Relaxed surfaces of RhLi4H5 (I4/m)

Miller indices refer to the conventional cell with roughly a = 6.2 Å, c = 4.1 Å. A slab's termination, or an adsorbate's site, needn't be the most stable one. Unless it was free, the lattice is the bulk crystal's, which may come from another functional.

A (001) slab (30 H, 24 Li and 6 Rh atoms), relaxed in r2SCAN with the first 20 atoms held:
60
Lattice="6.3057 0 0 0 6.3057 0 0 0 24.3068" pbc="T T F"
Rh 0 0 11.157
H 4.628 0.447 11.157
Li 2.467 1.34 11.157
H 0.447 1.678 11.157
Li 4.965 2.467 11.157
H 3.153 3.153 11.157
Li 1.34 3.839 11.157
H 5.858 4.628 11.157
Li 3.839 4.965 11.157
H 1.678 5.858 11.157
H 0 0 13.15
Li 4.493 0.686 13.15
H 2.706 1.475 13.15
Li 0.686 1.813 13.15
H 4.831 2.706 13.15
Rh 3.153 3.153 13.15
H 1.475 3.6 13.15
Li 5.62 4.493 13.15
H 3.6 4.831 13.15
Li 1.813 5.62 13.15
Li 2.365 1.304 7.138
Li 5.001 2.365 7.138
Li 1.304 3.94 7.138
Li 3.94 5.001 7.138
H 4.659 0.454 7.208
H 0.454 1.647 7.208
H 3.153 3.153 7.24
H 5.852 4.659 7.208
H 1.647 5.852 7.208
Rh 0 0 7.372
Rh 3.153 3.153 9.101
Li 4.477 0.691 9.174
H 2.71 1.477 9.164
Li 0.691 1.829 9.174
H 4.828 2.71 9.164
H 1.477 3.596 9.164
Li 5.615 4.477 9.174
H 3.596 4.828 9.164
Li 1.829 5.615 9.174
H 0 0 9.276
H 3.153 3.153 15.031
H 4.63 0.443 15.143
Li 2.462 1.324 15.133
H 0.443 1.675 15.143
Li 4.981 2.462 15.133
Li 1.324 3.844 15.133
H 5.862 4.63 15.143
Li 3.844 4.981 15.133
H 1.675 5.862 15.143
Rh 0 0 15.206
Rh 3.153 3.153 16.935
H 0 0 17.067
H 2.699 1.506 17.099
H 4.799 2.699 17.099
H 1.506 3.607 17.099
H 3.607 4.799 17.099
Li 4.457 0.788 17.169
Li 0.788 1.848 17.169
Li 5.518 4.457 17.169
Li 1.848 5.518 17.169

A (101) slab (40 H, 32 Li and 8 Rh atoms), relaxed in r2SCAN:
80
Lattice="6.3057 0 0 0 7.4603 0 0 0 27.8189" pbc="T T F"
H 3.493 3.907 7.223
H 0.145 5.884 7.314
Li 4.848 1.4 7.472
Li 1.832 5.011 7.627
H 0.279 0.781 7.721
Li 2.105 0.881 7.862
Li 5.071 4.691 7.864
H 1.634 3.027 7.995
H 4.643 7.069 8.272
Rh 3.159 3.109 8.647
Rh 6.283 6.887 8.676
H 4.853 2.914 8.917
H 1.693 6.715 8.981
Li 0.572 2.354 9.451
Li 3.7 6.154 9.627
H 2.69 1.897 9.737
H 5.855 5.588 9.689
H 3.01 4.416 9.76
H 6.199 0.489 9.964
Li 4.501 1.38 10.147
Li 1.37 5.191 10.251
Li 1.746 0.403 10.841
Li 4.854 4.08 10.781
H 0.435 3.495 11.256
H 3.609 7.256 11.304
Li 2.456 3.205 11.368
Li 5.622 6.918 11.487
H 4.643 2.478 11.958
H 1.475 6.232 11.997
Rh 6.305 2.179 12.278
Rh 3.149 5.936 12.323
H 1.657 1.76 12.419
H 4.794 5.481 12.437
Li 3.879 1.006 12.933
Li 0.728 4.718 12.928
H 5.878 0.719 13.068
H 2.723 4.461 13.072
Li 1.317 0.084 13.531
Li 4.479 3.817 13.488
H 0.001 3.176 13.881
H 3.152 6.946 13.938
Li 1.836 2.578 14.288
Li 4.98 6.305 14.331
H 0.43 5.661 14.747
H 3.581 1.942 14.75
Li 5.579 1.655 14.886
Li 2.425 5.404 14.891
H 1.496 0.901 15.399
H 4.664 4.641 15.381
Rh 3.154 0.482 15.541
Rh 0.004 4.186 15.496
H 1.678 3.89 15.822
H 4.816 0.183 15.86
Li 3.836 3.204 16.332
H 5.85 2.865 16.515
Li 0.697 6.917 16.45
H 2.718 6.626 16.563
Li 1.407 2.258 16.978
Li 4.605 6.042 17.038
Li 1.783 4.931 17.568
Li 4.958 1.281 17.671
H 3.26 2.173 17.855
H 0.463 0.765 18.082
H 3.603 4.533 18.13
H 0.142 5.706 18.058
Li 5.759 3.968 18.192
Li 2.58 0.307 18.368
H 1.46 3.406 18.837
H 4.605 7.208 18.902
Rh 3.175 3.235 19.143
Rh 6.3 7.012 19.172
H 4.816 3.053 19.546
H 1.519 7.094 19.824
Li 1.047 1.78 19.957
Li 4.387 5.431 19.955
H 2.874 1.88 20.098
Li 1.321 5.11 20.192
Li 4.611 1.261 20.347
H 3.008 4.238 20.505
H 5.966 6.214 20.596

A (110) slab (15 H, 12 Li and 3 Rh atoms), relaxed in r2SCAN:
30
Lattice="3.9867 0 0 1.9934 4.4588 0 0 0 26.7911" pbc="T T F"
Li 3.987 0.912 7.29
H 1.993 0.88 7.405
H 3.987 2.95 8.043
Li 1.993 2.692 8.18
Rh 1.993 0.005 8.895
H 3.987 0.008 8.925
H 1.993 1.471 9.799
Li 3.987 1.78 9.759
H 3.987 3.588 10.402
Li 1.993 3.689 10.708
Li 1.993 0.815 11.633
H 3.987 0.869 11.886
H 1.993 2.954 12.532
Li 3.987 2.691 12.586
Rh 0 0 13.396
H 1.993 0 13.396
Li 1.993 1.768 14.205
H 3.987 1.505 14.259
H 1.993 3.59 14.905
Li 3.987 3.643 15.158
Li 3.987 0.769 16.083
H 1.993 0.87 16.389
Li 1.993 2.679 17.032
H 3.987 2.988 16.992
H 1.993 4.45 17.866
Rh 3.987 4.454 17.896
Li 3.987 1.767 18.612
H 1.993 1.509 18.748
H 3.987 3.579 19.386
Li 1.993 3.547 19.501
